Relaxed point defects in GeNb2Te4 (P21/c)

Each is one defect in a periodic cell, named by the atoms that it adds and removes. Nearby atoms may have rearranged, and its site needn't be the most stable one. Unless it was free, the lattice is the bulk crystal's, which may come from another functional.

One Nb vacancy (Ge8Nb15Te32, charge +1), relaxed in r2SCAN+rVV10:
55
Lattice="6.4825 -7.9474 0.0628 6.4825 7.9474 0.0628 1.84 0 14.3822" pbc="T T T"
Te 5.496 -3.916 1.713
Te 2.292 1.966 1.739
Te 8.436 -2.164 1.753
Te 11.578 0.062 1.809
Te 5.104 0.194 1.777
Te 8.806 1.889 1.797
Te 5.611 4.069 1.757
Te 8.356 5.858 1.793
Ge 6.921 -6.91 3.644
Ge 3.854 -2.86 3.642
Nb 2.985 -0.266 3.617
Ge 6.904 0.866 3.64
Nb 4.353 2.318 3.624
Nb 7.493 -4.139 3.672
Ge 10.179 -2.977 3.687
Nb 9.474 -0.343 3.671
Nb 10.865 2.272 3.69
Nb 7.641 3.67 3.665
Nb 6.292 6.254 3.652
Te 8.748 -5.995 5.53
Te 5.069 0.189 5.477
Te 8.765 1.879 5.531
Te 5.572 4.06 5.529
Te 5.45 -3.941 5.59
Te 8.402 -2.161 5.583
Te 11.538 0.054 5.574
Te 8.307 5.871 5.555
Te 6.504 -5.884 8.933
Te 6.039 -1.895 8.928
Te 3.245 -0.115 8.9
Te 6.498 2.067 8.929
Te 9.278 -4.08 8.958
Te 12.524 -1.901 8.993
Te 9.726 -0.113 8.969
Te 9.273 3.862 8.957
Nb 7.191 -3.693 10.837
Nb 3.948 -2.289 10.803
Nb 5.302 0.279 10.818
Ge 4.627 2.969 10.809
Nb 7.188 4.251 10.843
Nb 8.55 -6.263 10.851
Nb 10.43 -2.29 10.868
Ge 7.862 -1.003 10.855
Nb 11.781 0.277 10.877
Nb 8.541 1.684 10.855
Ge 11.111 2.971 10.87
Ge 7.861 6.946 10.853
Te 6.453 -5.876 12.723
Te 5.99 -1.907 12.728
Te 3.214 -0.107 12.705
Te 6.453 2.07 12.732
Te 9.246 -4.087 12.753
Te 12.47 -1.909 12.791
Te 9.698 -0.106 12.767
Te 9.251 3.854 12.756

One Nb vacancy (Ge8Nb15Te32, charge -1), relaxed in r2SCAN+rVV10:
55
Lattice="6.4825 -7.9474 0.0628 6.4825 7.9474 0.0628 1.84 0 14.3822" pbc="T T T"
Te 5.434 -3.779 1.708
Te 8.435 -2.068 1.759
Te 5.14 0.029 1.79
Te 11.602 0.095 1.828
Te 2.336 1.837 1.761
Te 8.832 1.935 1.788
Te 5.577 4.067 1.763
Te 8.304 5.888 1.78
Ge 6.961 -6.788 3.646
Ge 3.686 -2.978 3.632
Nb 6.411 -1.841 3.648
Nb 3.024 -0.299 3.618
Nb 4.4 2.27 3.636
Nb 6.232 6.25 3.65
Ge 10.048 -3.063 3.709
Nb 9.526 -0.28 3.683
Ge 6.97 0.956 3.651
Nb 10.894 2.327 3.691
Nb 7.619 3.699 3.661
Te 5.108 0.026 5.478
Te 2.289 1.827 5.457
Te 5.556 4.057 5.539
Te 5.424 -3.791 5.563
Te 8.384 -2.034 5.609
Te 11.574 0.108 5.57
Te 8.793 1.927 5.552
Te 8.262 5.903 5.565
Te 6.5 -5.876 8.925
Te 6.025 -1.893 8.922
Te 3.244 -0.108 8.894
Te 6.497 2.075 8.926
Te 9.27 -4.079 8.956
Te 12.504 -1.89 8.994
Te 9.733 -0.109 8.969
Te 9.266 3.871 8.957
Nb 8.542 -6.257 10.849
Nb 7.183 -3.689 10.836
Nb 3.94 -2.284 10.803
Ge 7.855 -0.999 10.846
Nb 5.299 0.285 10.812
Ge 4.619 2.975 10.811
Nb 7.18 4.258 10.838
Ge 7.863 6.949 10.848
Nb 10.421 -2.284 10.876
Nb 11.783 0.286 10.886
Nb 8.54 1.692 10.85
Ge 11.106 2.973 10.869
Te 6.457 -5.864 12.729
Te 5.981 -1.899 12.724
Te 3.218 -0.101 12.699
Te 6.453 2.08 12.731
Te 9.232 -4.087 12.761
Te 12.474 -1.898 12.794
Te 9.693 -0.105 12.764
Te 9.234 3.863 12.754

One Nb vacancy (Ge8Nb15Te32, charge -3), relaxed in r2SCAN+rVV10:
55
Lattice="6.4825 -7.9474 0.0628 6.4825 7.9474 0.0628 1.84 0 14.3822" pbc="T T T"
Te 5.448 -3.782 1.718
Te 8.411 -2.061 1.779
Te 5.127 0.05 1.784
Te 11.58 0.065 1.819
Te 2.324 1.838 1.771
Te 8.825 1.943 1.794
Te 5.575 4.08 1.77
Te 8.297 5.896 1.796
Ge 6.931 -6.75 3.636
Ge 3.698 -2.984 3.628
Nb 3.037 -0.3 3.631
Ge 10.052 -3.063 3.72
Nb 6.379 -1.817 3.667
Nb 9.508 -0.278 3.704
Ge 6.96 0.971 3.654
Nb 4.415 2.28 3.663
Nb 10.865 2.302 3.717
Nb 7.624 3.71 3.68
Nb 6.21 6.255 3.678
Te 2.258 1.827 5.449
Te 5.097 0.053 5.503
Te 5.444 -3.799 5.564
Te 8.365 -2.032 5.618
Te 11.562 0.104 5.596
Te 8.775 1.925 5.568
Te 5.558 4.07 5.567
Te 8.274 5.906 5.571
Te 6.503 -5.876 8.91
Te 9.278 -4.097 8.938
Te 6.035 -1.888 8.913
Te 3.247 -0.115 8.88
Te 9.739 -0.118 8.949
Te 6.502 2.075 8.913
Te 9.278 3.856 8.941
Te 12.518 -1.884 8.977
Nb 8.548 -6.262 10.83
Nb 7.19 -3.696 10.825
Nb 3.947 -2.285 10.785
Nb 10.426 -2.286 10.847
Ge 7.866 -1.003 10.844
Nb 5.303 0.283 10.804
Nb 8.549 1.684 10.831
Ge 4.628 2.973 10.806
Nb 7.19 4.252 10.824
Ge 7.87 6.943 10.85
Nb 11.79 0.281 10.873
Ge 11.116 2.969 10.868
Te 6.473 -5.866 12.728
Te 5.985 -1.9 12.718
Te 3.225 -0.102 12.695
Te 6.471 2.077 12.727
Te 9.243 3.855 12.744
Te 9.241 -4.095 12.75
Te 12.465 -1.907 12.785
Te 9.705 -0.11 12.761

One Nb vacancy (Ge8Nb15Te32, charge -2, atomic moments summing to 0.9 μB), relaxed in r2SCAN+rVV10:
55
Lattice="6.4825 -7.9474 0.0628 6.4825 7.9474 0.0628 1.84 0 14.3822" pbc="T T T"
Te 5.449 -3.779 1.706
Te 8.43 -2.066 1.766
Te 5.132 0.042 1.783
Te 11.592 0.082 1.821
Te 2.324 1.843 1.774
Te 8.824 1.934 1.787
Te 5.578 4.076 1.756
Te 8.314 5.89 1.785
Ge 6.943 -6.759 3.644
Ge 3.699 -2.982 3.631
Nb 6.396 -1.828 3.649
Nb 3.036 -0.301 3.622
Nb 4.421 2.274 3.64
Ge 10.057 -3.062 3.712
Nb 9.518 -0.284 3.688
Ge 6.968 0.961 3.652
Nb 10.875 2.309 3.694
Nb 7.62 3.703 3.66
Nb 6.226 6.255 3.652
Te 2.275 1.831 5.446
Te 5.106 0.044 5.491
Te 5.455 -3.804 5.553
Te 8.377 -2.034 5.607
Te 11.569 0.104 5.579
Te 8.785 1.925 5.556
Te 5.561 4.061 5.551
Te 8.272 5.904 5.563
Te 6.501 -5.879 8.925
Te 6.023 -1.895 8.917
Te 3.244 -0.107 8.891
Te 6.496 2.074 8.926
Te 9.272 -4.085 8.951
Te 12.506 -1.888 8.99
Te 9.733 -0.111 8.964
Te 9.27 3.865 8.951
Nb 8.542 -6.259 10.849
Nb 7.185 -3.691 10.834
Nb 3.941 -2.285 10.8
Ge 7.855 -1.001 10.844
Nb 5.298 0.282 10.815
Nb 8.54 1.689 10.848
Ge 4.619 2.974 10.811
Nb 7.184 4.256 10.835
Ge 7.864 6.947 10.848
Nb 10.423 -2.285 10.87
Nb 11.782 0.284 10.887
Ge 11.107 2.972 10.871
Te 6.46 -5.863 12.732
Te 5.982 -1.903 12.725
Te 3.218 -0.106 12.701
Te 6.455 2.08 12.732
Te 9.234 -4.088 12.762
Te 12.471 -1.901 12.792
Te 9.693 -0.11 12.765
Te 9.234 3.861 12.755

One interstitial Ge atom (Ge9Nb16Te32, charge -2), loosely relaxed in r2SCAN+rVV10:
57
Lattice="6.4825 -7.9474 0.0628 6.4825 7.9474 0.0628 1.84 0 14.3822" pbc="T T T"
Te 1.667 1.904 0.199
Te 5.733 -3.873 1.926
Te 1.972 -2.043 1.871
Te 5.137 0.163 1.904
Te 8.938 1.923 1.915
Te 5.644 4.092 1.926
Te 8.468 -2.109 1.954
Te 11.695 0.101 1.952
Ge 2.56 1.959 2.436
Ge 7.101 -6.923 3.791
Ge 3.829 -2.965 3.752
Nb 6.363 -1.663 3.812
Nb 9.621 -0.28 3.839
Ge 7.056 1.01 3.779
Nb 7.736 3.711 3.815
Nb 6.374 6.265 3.819
Ge 10.28 -2.963 3.911
Nb 3.156 -0.294 3.852
Nb 4.555 2.322 3.913
Nb 10.977 2.301 3.854
Nb 7.716 -4.219 3.961
Te 5.579 -3.819 5.729
Te 5.218 0.109 5.716
Te 11.675 0.133 5.73
Te 8.881 1.895 5.695
Te 5.683 4.14 5.747
Te 8.427 5.853 5.731
Te 8.39 -2.009 5.761
Te 2.397 1.872 5.756
Te 6.433 -5.915 8.835
Te 5.936 -1.879 8.812
Te 3.164 -0.141 8.811
Te 9.22 -4.111 8.871
Te 12.467 -1.906 8.914
Te 9.678 -0.137 8.881
Te 6.389 2.055 8.873
Te 9.174 3.804 8.864
Nb 7.076 -3.693 10.672
Nb 3.866 -2.349 10.67
Ge 7.769 -1.012 10.743
Nb 5.2 0.254 10.742
Ge 7.787 6.9 10.734
Nb 8.463 -6.278 10.764
Nb 10.366 -2.287 10.759
Nb 11.715 0.27 10.803
Nb 8.476 1.656 10.753
Ge 11.04 2.933 10.766
Ge 4.525 2.95 10.78
Nb 7.098 4.21 10.76
Te 6.401 -5.871 12.649
Te 9.024 -3.906 12.593
Te 5.89 -1.933 12.621
Te 3.09 -0.248 12.579
Te 12.4 -1.923 12.723
Te 9.623 -0.124 12.682
Te 6.421 2.017 12.653
Te 9.173 3.817 12.658

One interstitial Ge atom (Ge9Nb16Te32, charge -1, atomic moments summing to 0.8 μB), loosely relaxed in r2SCAN+rVV10:
57
Lattice="6.4825 -7.9474 0.0628 6.4825 7.9474 0.0628 1.84 0 14.3822" pbc="T T T"
Te 8.029 -5.94 0.334
Te 5.683 -3.847 1.921
Te 1.985 -2.064 1.897
Te 8.466 -2.1 1.948
Te 5.15 0.129 1.926
Te 8.931 1.903 1.931
Te 5.666 4.08 1.932
Te 11.675 0.065 1.974
Ge 2.636 1.836 2.412
Ge 7.101 -6.955 3.783
Ge 3.82 -2.987 3.793
Nb 6.369 -1.684 3.826
Ge 7.064 0.996 3.802
Nb 7.74 3.695 3.836
Nb 6.38 6.247 3.834
Nb 7.734 -4.251 3.883
Ge 10.293 -2.978 3.891
Nb 3.158 -0.331 3.882
Nb 9.615 -0.297 3.859
Nb 4.568 2.311 3.917
Nb 10.975 2.286 3.852
Te 5.622 -3.861 5.71
Te 5.222 0.097 5.725
Te 11.682 0.124 5.727
Te 2.397 1.868 5.731
Te 8.885 1.879 5.711
Te 8.41 -2.06 5.754
Te 5.672 4.128 5.753
Te 8.419 5.837 5.762
Te 6.431 -5.908 8.828
Te 5.939 -1.869 8.81
Te 3.167 -0.122 8.827
Te 9.214 -4.089 8.869
Te 12.47 -1.884 8.905
Te 9.674 -0.114 8.871
Te 6.387 2.065 8.871
Te 9.176 3.829 8.866
Nb 7.064 -3.684 10.658
Nb 3.864 -2.324 10.667
Nb 10.363 -2.261 10.741
Ge 7.779 -1.004 10.73
Nb 5.21 0.263 10.736
Nb 8.467 1.672 10.747
Ge 7.774 6.923 10.748
Nb 8.467 -6.257 10.756
Nb 11.718 0.28 10.791
Ge 11.031 2.946 10.761
Ge 4.53 2.969 10.766
Nb 7.098 4.234 10.752
Te 6.392 -5.861 12.635
Te 9.017 -3.873 12.559
Te 5.896 -1.923 12.604
Te 3.111 -0.195 12.589
Te 6.405 2.037 12.648
Te 12.39 -1.909 12.713
Te 9.625 -0.104 12.668
Te 9.167 3.837 12.651

One interstitial Nb atom (Ge8Nb17Te32, charge +1), relaxed in r2SCAN+rVV10:
57
Lattice="6.4825 -7.9474 0.0628 6.4825 7.9474 0.0628 1.84 0 14.3822" pbc="T T T"
Te 2.028 -1.994 1.719
Te 8.488 -1.97 1.741
Te 5.271 0.202 1.729
Te 2.477 1.972 1.718
Te 5.708 4.196 1.735
Te 5.731 -3.783 1.753
Te 11.848 0.242 1.849
Te 8.995 2.065 1.765
Nb 6.424 -1.591 3.647
Nb 3.205 -0.202 3.62
Nb 9.657 -0.164 3.65
Nb 4.542 2.367 3.617
Nb 7.768 3.787 3.649
Nb 7.802 -4.161 3.662
Ge 3.869 -2.888 3.653
Ge 10.366 -2.87 3.708
Ge 7.097 1.09 3.674
Nb 11.056 2.386 3.721
Nb 6.433 6.339 3.655
Ge 7.176 -6.846 3.776
Te 5.251 0.199 5.541
Te 2.478 1.99 5.537
Te 5.688 4.165 5.541
Te 5.716 -3.771 5.56
Te 8.474 -1.967 5.559
Te 11.695 0.19 5.607
Te 8.938 1.986 5.571
Te 8.478 5.951 5.586
Te 5.836 -2.007 8.913
Te 3.067 -0.213 8.903
Te 6.321 1.98 8.925
Te 6.324 -5.998 8.954
Te 9.081 -4.192 8.953
Te 12.342 -2 9.003
Te 9.583 -0.209 8.969
Te 9.112 3.767 8.973
Ge 7.619 -1.117 10.737
Nb 3.771 -2.38 10.831
Nb 5.11 0.186 10.829
Ge 4.448 2.871 10.795
Ge 7.702 6.842 10.835
Nb 8.377 -6.375 10.86
Nb 6.998 -3.802 10.852
Nb 10.227 -2.402 10.855
Nb 11.622 0.148 10.929
Nb 8.363 1.589 10.859
Ge 10.913 2.855 10.862
Nb 7.029 4.144 10.861
Te 5.835 -1.991 12.732
Te 9.43 -0.269 12.729
Te 3.044 -0.217 12.721
Te 6.287 1.978 12.73
Te 9.07 -4.184 12.758
Te 12.289 -2.076 12.809
Te 12.802 1.953 12.83
Te 9.087 3.738 12.773
Nb 11.566 0.011 14.468

One interstitial Nb atom (Ge8Nb17Te32, charge +3, atomic moments summing to 1.7 μB), relaxed in r2SCAN+rVV10:
57
Lattice="6.4825 -7.9474 0.0628 6.4825 7.9474 0.0628 1.84 0 14.3822" pbc="T T T"
Nb 9.721 -0.004 0.093
Te 2.053 -1.992 1.718
Te 5.272 0.207 1.733
Te 2.491 1.985 1.714
Te 5.722 4.202 1.742
Te 5.732 -3.784 1.758
Te 8.472 -1.976 1.758
Te 8.992 2.086 1.795
Te 11.877 0.243 1.851
Nb 6.422 -1.581 3.644
Nb 3.202 -0.189 3.616
Nb 9.669 -0.163 3.631
Nb 4.552 2.376 3.615
Nb 6.446 6.345 3.648
Nb 7.813 -4.161 3.661
Ge 3.879 -2.873 3.652
Ge 10.372 -2.869 3.712
Ge 7.089 1.097 3.686
Nb 11.056 2.387 3.708
Nb 7.78 3.802 3.66
Ge 7.193 -6.828 3.785
Te 5.732 -3.775 5.545
Te 8.477 -1.947 5.547
Te 5.244 0.201 5.544
Te 2.494 2.008 5.543
Te 5.7 4.182 5.538
Te 11.71 0.198 5.594
Te 8.947 1.986 5.564
Te 8.49 5.961 5.583
Te 5.82 -2.025 8.905
Te 3.07 -0.219 8.904
Te 6.308 1.972 8.928
Te 6.321 -6.015 8.965
Te 9.069 -4.188 8.967
Te 12.334 -2.004 9.01
Te 9.571 -0.214 8.979
Te 9.097 3.751 8.974
Ge 7.605 -1.136 10.724
Nb 3.763 -2.392 10.835
Nb 5.114 0.174 10.831
Ge 4.438 2.858 10.798
Ge 7.709 6.834 10.825
Nb 8.377 -6.382 10.865
Nb 6.985 -3.802 10.851
Nb 10.226 -2.403 10.867
Nb 11.612 0.147 10.943
Nb 8.352 1.585 10.863
Ge 10.907 2.854 10.86
Nb 7.018 4.13 10.852
Te 5.825 -1.999 12.735
Te 9.403 -0.262 12.723
Te 3.044 -0.221 12.715
Te 6.263 1.975 12.731
Te 9.066 -4.181 12.754
Te 12.288 -2.101 12.78
Te 12.811 1.959 12.815
Te 9.076 3.728 12.77

One interstitial Nb atom (Ge8Nb17Te32, charge +5), relaxed in r2SCAN+rVV10:
57
Lattice="6.4825 -7.9474 0.0628 6.4825 7.9474 0.0628 1.84 0 14.3822" pbc="T T T"
Te 5.706 -3.837 1.744
Te 2.031 -2.03 1.703
Te 8.458 -2.002 1.701
Te 5.236 0.164 1.725
Te 2.453 1.94 1.703
Te 5.691 4.154 1.736
Te 11.863 0.17 1.824
Te 8.923 2.043 1.753
Nb 7.788 -4.199 3.646
Ge 3.852 -2.907 3.636
Nb 6.391 -1.622 3.626
Nb 3.168 -0.231 3.608
Nb 9.63 -0.198 3.6
Nb 4.502 2.338 3.607
Nb 7.762 3.754 3.642
Nb 6.422 6.301 3.639
Ge 10.346 -2.904 3.699
Ge 7.038 1.053 3.679
Nb 11.018 2.346 3.687
Ge 7.158 -6.862 3.783
Te 5.701 -3.822 5.531
Te 8.448 -1.978 5.527
Te 5.215 0.16 5.536
Te 2.456 1.971 5.545
Te 5.673 4.141 5.522
Te 11.665 0.158 5.574
Te 8.911 1.946 5.55
Te 8.469 5.92 5.572
Te 5.86 -1.99 8.902
Te 3.1 -0.18 8.914
Te 6.332 2.012 8.938
Te 6.351 -5.983 8.983
Te 9.098 -4.141 8.981
Te 12.368 -1.965 9.026
Te 9.615 -0.175 9.002
Te 9.126 3.792 8.992
Ge 7.636 -1.099 10.722
Nb 3.814 -2.355 10.845
Nb 5.146 0.216 10.838
Ge 4.466 2.89 10.811
Ge 7.758 6.874 10.838
Nb 8.41 -6.342 10.882
Nb 7.009 -3.764 10.867
Nb 10.266 -2.364 10.888
Nb 8.375 1.629 10.874
Ge 10.929 2.887 10.867
Nb 7.034 4.175 10.872
Nb 11.653 0.182 10.979
Te 5.864 -1.953 12.746
Te 3.081 -0.178 12.723
Te 9.42 -0.197 12.746
Te 6.286 2.01 12.745
Te 9.097 -4.129 12.767
Te 12.35 -2.059 12.824
Te 9.106 3.776 12.776
Te 12.82 1.997 12.873
Nb 11.569 0.014 14.467

One interstitial Nb atom (Ge8Nb17Te32, charge +2, atomic moments summing to 2.4 μB), relaxed in r2SCAN+rVV10:
57
Lattice="6.4825 -7.9474 0.0628 6.4825 7.9474 0.0628 1.84 0 14.3822" pbc="T T T"
Nb 9.721 -0.006 0.093
Te 2.041 -1.988 1.727
Te 5.263 0.211 1.735
Te 2.481 1.978 1.72
Te 5.721 4.205 1.742
Te 5.728 -3.771 1.768
Te 8.476 -1.983 1.755
Te 11.904 0.268 1.833
Te 9.004 2.091 1.798
Nb 6.421 -1.576 3.648
Nb 3.199 -0.188 3.624
Nb 9.678 -0.161 3.623
Nb 4.544 2.38 3.622
Nb 7.809 -4.161 3.666
Ge 3.872 -2.869 3.658
Ge 10.371 -2.866 3.708
Ge 7.088 1.103 3.68
Nb 11.056 2.389 3.717
Nb 7.776 3.802 3.663
Nb 6.438 6.349 3.663
Ge 7.179 -6.831 3.796
Te 5.731 -3.765 5.55
Te 8.482 -1.942 5.543
Te 5.246 0.204 5.545
Te 2.49 2.007 5.548
Te 5.697 4.176 5.543
Te 11.696 0.195 5.604
Te 8.946 1.982 5.563
Te 8.48 5.961 5.592
Te 5.825 -2.024 8.901
Te 3.069 -0.222 8.903
Te 6.319 1.972 8.919
Te 6.316 -6.02 8.969
Te 9.068 -4.197 8.961
Te 12.335 -1.999 9.012
Te 9.584 -0.212 8.969
Te 9.101 3.756 8.969
Ge 7.619 -1.133 10.714
Nb 6.99 -3.803 10.847
Nb 3.771 -2.397 10.828
Nb 5.117 0.173 10.823
Nb 8.36 1.582 10.848
Ge 4.444 2.854 10.79
Nb 7.022 4.129 10.849
Ge 7.711 6.828 10.831
Nb 8.378 -6.388 10.862
Nb 10.225 -2.405 10.857
Ge 10.91 2.851 10.865
Nb 11.602 0.145 10.951
Te 9.071 -4.194 12.744
Te 5.835 -1.993 12.728
Te 9.375 -0.284 12.742
Te 3.054 -0.225 12.712
Te 6.274 1.974 12.723
Te 12.276 -2.106 12.775
Te 12.806 1.966 12.819
Te 9.077 3.726 12.77

One interstitial Te atom (Ge8Nb16Te33, charge +2), loosely relaxed in r2SCAN+rVV10:
57
Lattice="6.4825 -7.9474 0.0628 6.4825 7.9474 0.0628 1.84 0 14.3822" pbc="T T T"
Te 5.202 -2.667 1.159
Te 6.003 -5.166 1.473
Te 8.403 -2.22 1.937
Te 11.592 -0.242 1.944
Te 5.233 0.273 1.895
Te 2.525 1.79 1.88
Te 8.874 1.791 1.881
Te 5.635 4.017 1.915
Te 8.372 5.886 1.923
Ge 3.802 -3.046 3.626
Nb 6.306 -1.698 3.744
Nb 7.684 -4.406 3.76
Nb 9.561 -0.39 3.843
Nb 3.118 -0.321 3.797
Ge 7.055 0.95 3.836
Nb 10.975 2.118 3.785
Nb 7.725 3.635 3.782
Ge 7.031 -7.078 3.898
Ge 10.238 -3.046 3.883
Nb 4.47 2.253 3.856
Nb 6.31 6.162 3.855
Te 5.589 -3.951 5.555
Te 8.337 -2.152 5.694
Te 5.146 0.051 5.687
Te 2.353 1.843 5.677
Te 8.852 1.835 5.692
Te 5.663 4.017 5.723
Te 8.443 5.78 5.684
Te 11.59 0.028 5.776
Te 5.981 -1.855 8.845
Te 3.189 -0.052 8.831
Te 6.455 -5.834 8.856
Te 9.241 -4.026 8.894
Te 12.495 -1.841 8.936
Te 9.687 -0.069 8.901
Te 6.473 2.104 8.864
Te 9.224 3.906 8.88
Nb 7.137 -3.638 10.739
Nb 3.877 -2.228 10.684
Nb 5.239 0.342 10.711
Ge 4.598 3.024 10.74
Nb 8.507 -6.202 10.763
Nb 10.398 -2.234 10.781
Ge 7.827 -0.944 10.769
Nb 11.729 0.328 10.795
Nb 8.515 1.738 10.774
Ge 11.056 3.027 10.791
Nb 7.148 4.302 10.763
Ge 7.815 7.001 10.805
Te 6.398 -5.812 12.623
Te 5.889 -1.822 12.556
Te 3.165 -0.03 12.632
Te 9.213 -4.016 12.656
Te 12.432 -1.853 12.724
Te 9.648 -0.063 12.7
Te 6.422 2.122 12.652
Te 9.21 3.918 12.681

One interstitial Te atom (Ge8Nb16Te33, charge +1, atomic moments summing to 0.8 μB), loosely relaxed in r2SCAN+rVV10:
57
Lattice="6.4825 -7.9474 0.0628 6.4825 7.9474 0.0628 1.84 0 14.3822" pbc="T T T"
Te 5.196 -2.661 1.133
Te 6.021 -5.15 1.478
Te 8.408 -2.217 1.935
Te 11.596 -0.234 1.944
Te 5.242 0.267 1.896
Te 2.541 1.797 1.884
Te 8.877 1.794 1.877
Te 5.639 4.017 1.914
Te 8.36 5.889 1.919
Ge 3.814 -3.044 3.607
Nb 6.318 -1.7 3.741
Nb 7.692 -4.402 3.755
Nb 9.564 -0.387 3.841
Nb 3.128 -0.321 3.788
Ge 7.062 0.95 3.843
Nb 10.982 2.118 3.776
Nb 7.729 3.637 3.777
Nb 6.313 6.163 3.849
Ge 7.04 -7.079 3.897
Ge 10.243 -3.044 3.887
Nb 4.483 2.252 3.856
Te 5.592 -3.942 5.552
Te 8.347 -2.154 5.701
Te 5.156 0.051 5.689
Te 2.361 1.84 5.675
Te 8.86 1.839 5.692
Te 5.669 4.024 5.725
Te 8.458 5.777 5.677
Te 11.602 0.035 5.776
Te 5.973 -1.853 8.846
Te 3.182 -0.058 8.834
Te 6.448 -5.832 8.858
Te 9.235 -4.037 8.894
Te 12.482 -1.845 8.94
Te 9.684 -0.071 8.905
Te 6.465 2.111 8.866
Te 9.219 3.9 8.885
Nb 7.133 -3.641 10.744
Nb 3.866 -2.231 10.692
Nb 5.236 0.341 10.715
Ge 4.588 3.022 10.739
Nb 8.496 -6.205 10.77
Nb 10.386 -2.237 10.788
Ge 7.819 -0.947 10.763
Nb 11.728 0.327 10.804
Nb 8.503 1.734 10.78
Ge 11.052 3.025 10.792
Nb 7.141 4.299 10.769
Ge 7.807 6.998 10.802
Te 6.394 -5.814 12.631
Te 5.882 -1.822 12.555
Te 3.163 -0.034 12.631
Te 9.2 -4.02 12.659
Te 12.421 -1.857 12.725
Te 9.644 -0.066 12.7
Te 6.415 2.121 12.655
Te 9.2 3.914 12.683

Ge in place of one Nb atom (Ge9Nb15Te32, charge +1), loosely relaxed in r2SCAN+rVV10:
56
Lattice="6.4825 -7.9474 0.0628 6.4825 7.9474 0.0628 1.84 0 14.3822" pbc="T T T"
Te 5.362 -3.804 1.651
Te 8.478 -1.978 1.704
Te 2.389 1.906 1.699
Te 5.595 4.055 1.748
Te 5.14 0.017 1.776
Te 11.596 0.097 1.785
Te 8.81 1.937 1.765
Te 8.314 5.913 1.772
Ge 6.885 -6.982 3.64
Ge 3.681 -2.968 3.627
Nb 6.434 -1.864 3.648
Nb 2.993 -0.238 3.613
Ge 6.953 0.955 3.646
Nb 4.447 2.273 3.634
Nb 6.24 6.227 3.649
Ge 7.532 -4.415 3.667
Ge 10.177 -2.966 3.702
Nb 9.489 -0.262 3.682
Nb 10.846 2.284 3.692
Nb 7.63 3.701 3.663
Te 5.109 0.011 5.483
Te 2.347 1.882 5.515
Te 5.568 4.045 5.549
Te 5.33 -3.812 5.63
Te 11.567 0.109 5.607
Te 8.769 1.93 5.57
Te 8.272 5.926 5.565
Te 8.422 -1.957 5.655
Te 6.495 -5.874 8.924
Te 6.031 -1.886 8.922
Te 3.242 -0.104 8.898
Te 6.493 2.076 8.924
Te 9.27 -4.079 8.96
Te 12.51 -1.889 8.994
Te 9.731 -0.106 8.971
Te 9.262 3.874 8.956
Nb 8.539 -6.255 10.849
Nb 7.18 -3.687 10.832
Nb 3.943 -2.282 10.794
Ge 7.856 -0.998 10.846
Nb 5.299 0.288 10.808
Nb 8.538 1.693 10.844
Ge 4.619 2.976 10.81
Nb 7.179 4.258 10.835
Ge 7.859 6.949 10.849
Nb 10.422 -2.282 10.869
Nb 11.785 0.286 10.882
Ge 11.105 2.973 10.863
Te 6.453 -5.86 12.722
Te 5.981 -1.899 12.717
Te 3.219 -0.1 12.692
Te 6.454 2.081 12.724
Te 9.237 3.866 12.744
Te 9.231 -4.082 12.753
Te 12.473 -1.901 12.788
Te 9.695 -0.104 12.753

Ge in place of one Nb atom (Ge9Nb15Te32, charge -1), loosely relaxed in r2SCAN+rVV10:
56
Lattice="6.4825 -7.9474 0.0628 6.4825 7.9474 0.0628 1.84 0 14.3822" pbc="T T T"
Te 5.373 -3.793 1.612
Te 8.463 -1.979 1.699
Te 2.372 1.934 1.716
Te 5.618 4.072 1.724
Te 5.134 0.05 1.768
Te 11.59 0.082 1.767
Te 8.827 1.93 1.766
Te 8.34 5.914 1.778
Ge 6.884 -7.005 3.636
Ge 3.718 -2.972 3.631
Nb 6.407 -1.861 3.65
Nb 3.007 -0.228 3.614
Ge 6.967 0.961 3.648
Nb 4.491 2.292 3.626
Nb 6.229 6.216 3.64
Ge 7.408 -4.452 3.661
Ge 10.162 -2.993 3.697
Nb 9.489 -0.273 3.679
Nb 10.875 2.27 3.682
Nb 7.662 3.711 3.653
Te 5.105 0.054 5.496
Te 2.333 1.915 5.492
Te 11.567 0.096 5.617
Te 8.791 1.925 5.561
Te 5.596 4.058 5.561
Te 8.293 5.927 5.557
Te 5.331 -3.81 5.672
Te 8.413 -1.956 5.657
Te 6.497 -5.877 8.926
Te 6.023 -1.888 8.925
Te 3.243 -0.109 8.902
Te 6.497 2.072 8.929
Te 9.272 -4.085 8.957
Te 12.503 -1.89 8.994
Te 9.728 -0.111 8.971
Te 9.256 3.876 8.953
Nb 7.18 -3.688 10.833
Nb 3.938 -2.284 10.803
Ge 7.856 -0.998 10.844
Nb 5.296 0.285 10.819
Nb 8.537 1.691 10.849
Ge 4.618 2.974 10.81
Nb 7.178 4.257 10.841
Ge 7.857 6.946 10.848
Nb 8.538 -6.258 10.852
Nb 10.42 -2.285 10.873
Nb 11.778 0.284 10.886
Ge 11.099 2.974 10.86
Te 6.45 -5.859 12.721
Te 5.979 -1.899 12.721
Te 3.214 -0.105 12.7
Te 6.455 2.08 12.731
Te 9.236 3.861 12.75
Te 9.23 -4.085 12.753
Te 12.466 -1.901 12.791
Te 9.689 -0.11 12.76
